Relaxed structures: Fm-3m ScSe(100) on Pm-3m MgPd(111)

8 cells of ScSe(100) on 7 of MgPd(111), with [01-1] along [1-21]; the film is strained by +0.8% and −0.2% in the plane and +0.1% along its normal. The learned potential PET-MAD placed the film on the substrate, for up to three pairs of terminations. DFT then relaxed up to 6 Å on each side of the interface, with the rest of the substrate held and the rest of the film rigid, and the same atoms of each slab alone.

The interface (49 Mg, 49 Pd, 40 Sc and 40 Se atoms), relaxed in r2SCAN+rVV10:
178
Lattice="0 7.6968 0 -15.5531 -3.8484 0 0 0 38.4" pbc="T T F"
Mg -15.549 -1.28 6.741
Mg -11.105 -1.28 6.741
Mg -6.662 -1.28 6.741
Mg -13.327 2.569 6.741
Mg -8.883 2.569 6.741
Mg -4.44 2.569 6.741
Mg -2.218 6.417 6.741
Pd -13.329 -2.563 7.775
Pd -15.551 1.285 7.775
Pd -11.107 1.285 7.775
Pd -6.663 1.285 7.775
Pd -2.219 1.285 7.775
Pd -8.885 5.133 7.775
Pd -4.441 5.133 7.775
Mg -15.55 -3.847 8.515
Mg -13.328 0.002 8.515
Mg -8.884 0.002 8.515
Mg -4.44 0.002 8.515
Mg -11.106 3.85 8.515
Mg -6.662 3.85 8.515
Mg -2.218 3.85 8.515
Pd -15.55 -1.282 9.466
Pd -11.107 -1.282 9.466
Pd -6.663 -1.282 9.466
Pd -13.329 2.566 9.466
Pd -8.885 2.566 9.466
Pd -4.441 2.566 9.466
Pd -2.219 6.415 9.466
Mg -13.329 -2.566 10.395
Mg -15.551 1.282 10.395
Mg -11.108 1.282 10.395
Mg -6.664 1.282 10.395
Mg -2.22 1.282 10.395
Mg -8.886 5.131 10.395
Mg -4.442 5.131 10.395
Pd -13.33 0 11.268
Pd -8.886 0 11.268
Pd -4.443 0 11.268
Pd 0.001 0 11.268
Pd -11.108 3.848 11.268
Pd -6.665 3.848 11.268
Pd -2.221 3.848 11.268
Mg -11.109 -1.283 12.164
Mg -6.666 -1.283 12.164
Mg -13.331 2.566 12.164
Mg -8.888 2.566 12.164
Mg -4.444 2.566 12.164
Mg 0 2.566 12.164
Mg -2.222 6.414 12.164
Pd -13.331 -2.566 13.071
Pd -11.109 1.283 13.071
Pd -6.666 1.283 13.071
Pd -2.222 1.283 13.071
Pd -8.888 5.131 13.071
Pd -4.444 5.131 13.071
Pd 0 5.131 13.071
Mg -13.331 -0.003 13.993
Mg -8.883 0.009 14.004
Mg -4.449 0.011 14.003
Mg -0.011 0.006 14.001
Mg -11.109 3.844 14.005
Mg -6.67 3.846 13.999
Mg -2.223 3.847 13.997
Pd -11.1 -1.279 14.837
Pd -13.345 2.565 14.826
Pd -6.669 -1.276 14.87
Pd -8.891 2.57 14.864
Pd -4.449 2.575 14.867
Pd -0.001 2.569 14.862
Pd -2.235 6.421 14.865
Mg -4.455 5.161 15.743
Mg -13.34 -2.564 15.751
Mg -11.103 1.289 15.76
Mg -6.666 1.278 15.758
Mg -2.236 1.28 15.756
Mg -8.883 5.144 15.771
Mg -0.021 5.147 15.759
Pd -6.655 3.866 16.716
Pd -2.258 3.869 16.709
Pd -13.338 0.005 16.781
Pd -0.041 0.034 16.838
Pd -11.123 3.855 16.814
Pd -8.864 0.028 16.855
Pd -4.454 0.032 16.853
Mg -11.115 -1.273 17.512
Mg -13.345 2.58 17.483
Mg -6.67 -1.341 17.638
Mg -8.844 2.642 17.589
Mg -4.455 2.639 17.578
Mg -0.07 2.647 17.582
Mg -2.225 6.372 17.616
Pd -13.439 -2.536 18.353
Pd -15.448 1.302 18.386
Pd -11.042 1.316 18.373
Pd -6.644 1.282 18.36
Pd -2.268 1.289 18.362
Pd -9.006 5.147 18.401
Pd -4.429 5.162 18.357
Sc -12.951 0.032 19.578
Sc -8.576 -0.027 19.718
Sc -4.466 0.04 19.735
Sc -0.338 -0.029 19.704
Sc -11.626 3.852 19.658
Sc -0.734 4.001 20.645
Sc -8.218 3.996 20.666
Se -14.393 -1.86 20.819
Se -10.361 -1.785 20.823
Se -10.096 1.978 20.82
Se -14.107 2.094 20.843
Se -6.325 2.052 20.794
Se -2.622 2.055 20.794
Sc -4.476 4.048 20.756
Se -6.424 6.029 20.827
Se -2.514 6.032 20.824
Sc -14.19 -1.817 23.517
Sc -10.29 -1.822 23.506
Se -12.254 0.109 23.467
Se -8.362 0.12 23.492
Se -4.472 0.131 23.492
Se -0.581 0.123 23.493
Sc -14.2 2.03 23.516
Sc -10.306 2.028 23.515
Sc -6.406 2.04 23.498
Sc -2.541 2.043 23.495
Se -12.24 3.96 23.464
Se -8.347 3.967 23.458
Se -4.472 3.984 23.49
Se -0.596 3.971 23.45
Sc -6.403 5.903 23.506
Sc -2.543 5.905 23.507
Se -14.192 -1.793 26.222
Se -10.303 -1.793 26.222
Sc -12.248 0.131 26.222
Sc -8.359 0.131 26.222
Sc -4.471 0.131 26.222
Sc -0.583 0.131 26.222
Se -14.192 2.055 26.222
Se -10.303 2.055 26.222
Se -6.415 2.055 26.222
Se -2.527 2.055 26.222
Sc -12.248 3.979 26.222
Sc -8.359 3.979 26.222
Sc -4.471 3.979 26.222
Sc -0.583 3.979 26.222
Se -6.415 5.903 26.222
Se -2.527 5.903 26.222
Se -12.25 0.122 28.87
Se -8.362 0.122 28.87
Se -4.473 0.122 28.87
Se -0.585 0.122 28.87
Se -12.25 3.97 28.87
Se -8.362 3.97 28.87
Se -4.473 3.97 28.87
Se -0.585 3.97 28.87
Sc -14.192 -1.803 29.007
Sc -10.304 -1.803 29.007
Sc -14.192 2.045 29.007
Sc -10.304 2.045 29.007
Sc -6.415 2.045 29.007
Sc -2.527 2.045 29.007
Sc -6.415 5.894 29.007
Sc -2.527 5.894 29.007
Sc -12.249 0.121 31.436
Sc -8.361 0.121 31.436
Sc -4.472 0.121 31.436
Sc -0.584 0.121 31.436
Sc -12.249 3.97 31.436
Sc -8.361 3.97 31.436
Sc -4.472 3.97 31.436
Sc -0.584 3.97 31.436
Se -14.193 -1.803 31.786
Se -10.305 -1.803 31.786
Se -14.193 2.045 31.786
Se -10.305 2.045 31.786
Se -6.417 2.045 31.786
Se -2.528 2.045 31.786
Se -6.417 5.894 31.786
Se -2.528 5.894 31.786

The strained slab of Fm-3m ScSe(100) alone (40 Sc and 40 Se atoms), relaxed in r2SCAN+rVV10:
80
Lattice="0 7.6968 0 -15.5531 -3.8484 0 0 0 25.6" pbc="T T F"
Se -14.198 -1.862 7.138
Se -10.31 -1.862 7.138
Se -14.198 1.987 7.138
Se -10.31 1.987 7.138
Se -6.422 1.987 7.138
Se -2.533 1.987 7.138
Se -6.422 5.835 7.137
Se -2.534 5.835 7.137
Sc -12.254 0.062 7.592
Sc -8.366 0.063 7.592
Sc -4.478 0.063 7.592
Sc -0.59 0.062 7.592
Sc -12.254 3.911 7.592
Sc -8.366 3.911 7.592
Sc -4.478 3.911 7.592
Sc -0.589 3.911 7.592
Sc -14.198 -1.861 9.931
Sc -10.31 -1.861 9.931
Sc -14.198 1.987 9.931
Sc -10.31 1.987 9.931
Sc -6.422 1.987 9.931
Sc -2.533 1.987 9.931
Sc -6.421 5.836 9.931
Sc -2.533 5.836 9.931
Se -12.254 0.063 10.162
Se -8.366 0.063 10.161
Se -4.477 0.063 10.161
Se -0.589 0.063 10.161
Se -12.254 3.911 10.161
Se -8.366 3.912 10.161
Se -4.477 3.912 10.161
Se -0.589 3.911 10.161
Se -14.197 -1.857 12.807
Se -10.309 -1.857 12.807
Sc -12.253 0.067 12.807
Sc -8.365 0.067 12.807
Sc -4.477 0.067 12.807
Sc -0.589 0.067 12.807
Se -14.197 1.991 12.807
Se -10.309 1.991 12.807
Se -6.421 1.991 12.807
Se -2.533 1.991 12.807
Sc -12.253 3.915 12.807
Sc -8.365 3.915 12.807
Sc -4.477 3.915 12.807
Sc -0.589 3.915 12.807
Se -6.421 5.839 12.807
Se -2.533 5.839 12.807
Se -12.256 0.058 15.456
Se -8.368 0.058 15.456
Se -4.479 0.058 15.456
Se -0.591 0.058 15.456
Se -12.256 3.906 15.456
Se -8.368 3.906 15.456
Se -4.479 3.906 15.456
Se -0.591 3.906 15.456
Sc -14.198 -1.867 15.592
Sc -10.31 -1.867 15.592
Sc -14.198 1.981 15.592
Sc -10.31 1.981 15.592
Sc -6.421 1.981 15.592
Sc -2.533 1.981 15.592
Sc -6.421 5.83 15.592
Sc -2.533 5.83 15.592
Sc -12.255 0.057 18.021
Sc -8.367 0.057 18.021
Sc -4.478 0.057 18.021
Sc -0.59 0.057 18.021
Sc -12.255 3.906 18.021
Sc -8.367 3.906 18.021
Sc -4.478 3.906 18.021
Sc -0.59 3.906 18.021
Se -14.199 -1.867 18.372
Se -10.311 -1.867 18.372
Se -14.199 1.981 18.372
Se -10.311 1.981 18.372
Se -6.422 1.981 18.372
Se -2.534 1.981 18.372
Se -6.422 5.83 18.372
Se -2.534 5.83 18.372

The interface (49 Mg, 49 Pd, 40 Sc and 40 Se atoms), relaxed in r2SCAN+rVV10:
178
Lattice="0 7.6968 0 -15.5531 -3.8484 0 0 0 38.4" pbc="T T F"
Pd -13.329 -2.562 6.809
Pd -15.55 1.286 6.809
Pd -11.107 1.286 6.809
Pd -6.663 1.286 6.809
Pd -2.219 1.286 6.809
Pd -8.885 5.135 6.809
Pd -4.441 5.135 6.809
Mg -15.55 -3.846 7.432
Mg -13.328 0.002 7.432
Mg -8.884 0.002 7.432
Mg -4.441 0.002 7.432
Mg -11.106 3.851 7.432
Mg -6.662 3.851 7.432
Mg -2.219 3.851 7.432
Pd -15.55 -1.281 8.326
Pd -11.106 -1.281 8.326
Pd -6.662 -1.281 8.326
Pd -13.328 2.568 8.326
Pd -8.884 2.568 8.326
Pd -4.441 2.568 8.326
Pd -2.219 6.416 8.326
Mg -13.33 -2.566 9.313
Mg -11.108 1.283 9.313
Mg -6.665 1.283 9.313
Mg -2.221 1.283 9.313
Mg -8.886 5.131 9.313
Mg -4.443 5.131 9.313
Mg 0.001 5.131 9.313
Pd -13.33 0.001 10.201
Pd -8.887 0.001 10.201
Pd -4.443 0 10.201
Pd 0.001 0 10.201
Pd -11.108 3.849 10.201
Pd -6.665 3.849 10.201
Pd -2.221 3.849 10.201
Mg -11.109 -1.283 11.064
Mg -6.665 -1.283 11.064
Mg -13.331 2.565 11.064
Mg -8.887 2.565 11.064
Mg -4.443 2.565 11.064
Mg 0 2.565 11.064
Mg -2.222 6.413 11.064
Pd -13.331 -2.566 11.979
Pd -11.109 1.283 11.979
Pd -6.666 1.283 11.979
Pd -2.222 1.283 11.979
Pd -8.888 5.131 11.979
Pd -4.444 5.131 11.979
Pd 0 5.131 11.979
Mg -13.331 0 12.886
Mg -8.888 0 12.886
Mg -4.444 0 12.886
Mg 0 0 12.886
Mg -11.109 3.848 12.886
Mg -6.666 3.848 12.886
Mg -2.222 3.848 12.886
Pd -11.118 -1.285 13.796
Pd -6.672 -1.281 13.798
Pd -13.331 2.569 13.803
Pd -8.885 2.565 13.799
Pd -4.442 2.564 13.798
Pd -0.004 2.563 13.798
Pd -2.225 6.42 13.802
Mg -13.335 -2.564 14.713
Mg -11.114 1.279 14.705
Mg -6.669 1.283 14.707
Mg -2.225 1.286 14.715
Mg -8.889 5.129 14.707
Mg -4.443 5.128 14.705
Mg -0.004 5.127 14.703
Pd -13.345 0.002 15.55
Pd -2.219 3.852 15.547
Pd -8.903 0.001 15.555
Pd -4.453 0.004 15.562
Pd -0.003 0.002 15.562
Pd -11.104 3.852 15.556
Pd -6.653 3.851 15.55
Mg -11.115 -1.289 16.547
Mg -6.665 -1.292 16.535
Mg -13.338 2.555 16.539
Mg -8.895 2.56 16.541
Mg -2.225 6.403 16.538
Mg -0.007 2.55 16.569
Mg -4.445 2.556 16.562
Pd -13.286 -2.57 17.395
Pd -11.191 1.304 17.424
Pd -6.749 1.287 17.394
Pd -2.244 1.274 17.398
Pd -8.803 5.149 17.407
Pd -0.02 5.148 17.431
Pd -4.393 5.153 17.432
Mg -13.377 -0.025 18.185
Mg -8.976 -0.016 18.178
Mg -4.514 -0.019 18.166
Mg -15.535 3.817 18.162
Mg -11.028 3.837 18.168
Mg -6.604 3.826 18.179
Mg -2.208 3.828 18.186
Sc -11.758 1.676 20.483
Sc -7.967 5.533 20.541
Sc -4.053 5.511 20.459
Sc -0.126 5.497 20.451
Sc -11.856 -2.164 20.637
Se -5.957 -0.258 20.61
Se -2.074 -0.271 20.583
Sc -7.853 1.682 20.602
Sc -3.984 1.698 20.65
Sc -0.154 1.715 20.636
Se -13.762 3.583 20.586
Se -9.862 3.598 20.638
Se -13.742 -0.231 20.738
Se -9.859 -0.242 20.68
Se -5.969 3.612 20.709
Se -2.085 3.622 20.749
Se -11.804 -2.171 23.338
Sc -5.959 -0.234 23.318
Sc -2.079 -0.236 23.295
Se -11.803 1.679 23.296
Se -7.914 1.681 23.325
Se -4.025 1.675 23.344
Se -0.138 1.675 23.34
Sc -13.757 3.613 23.3
Sc -9.877 3.609 23.335
Se -7.917 5.527 23.308
Se -4.028 5.524 23.295
Se -0.137 5.522 23.296
Sc -13.735 -0.257 23.395
Sc -9.841 -0.241 23.362
Sc -5.981 3.595 23.379
Sc -2.082 3.587 23.401
Sc -11.801 -2.18 26.065
Se -13.745 -0.256 26.065
Se -9.857 -0.256 26.065
Se -5.969 -0.256 26.065
Se -2.08 -0.256 26.065
Sc -11.801 1.669 26.065
Sc -7.913 1.669 26.065
Sc -4.024 1.669 26.065
Sc -0.136 1.669 26.065
Se -13.745 3.593 26.065
Se -9.857 3.593 26.065
Se -5.969 3.593 26.065
Se -2.08 3.593 26.065
Sc -7.913 5.517 26.065
Sc -4.024 5.517 26.065
Sc -0.136 5.517 26.065
Se -11.803 -2.189 28.713
Se -11.803 1.659 28.713
Se -7.915 1.659 28.713
Se -4.027 1.66 28.713
Se -0.139 1.659 28.713
Se -7.915 5.508 28.713
Se -4.027 5.508 28.713
Se -0.139 5.508 28.713
Sc -13.746 -0.265 28.85
Sc -9.857 -0.265 28.85
Sc -5.969 -0.265 28.85
Sc -2.081 -0.265 28.85
Sc -13.746 3.583 28.85
Sc -9.857 3.583 28.85
Sc -5.969 3.583 28.85
Sc -2.081 3.583 28.85
Sc -11.802 -2.189 31.279
Sc -11.802 1.659 31.279
Sc -7.914 1.659 31.279
Sc -4.026 1.659 31.279
Sc -0.138 1.659 31.279
Sc -7.914 5.508 31.279
Sc -4.026 5.508 31.279
Sc -0.138 5.508 31.279
Se -13.747 -0.265 31.629
Se -9.858 -0.265 31.629
Se -5.97 -0.265 31.629
Se -2.082 -0.265 31.629
Se -13.747 3.583 31.629
Se -9.858 3.583 31.629
Se -5.97 3.583 31.629
Se -2.082 3.583 31.629
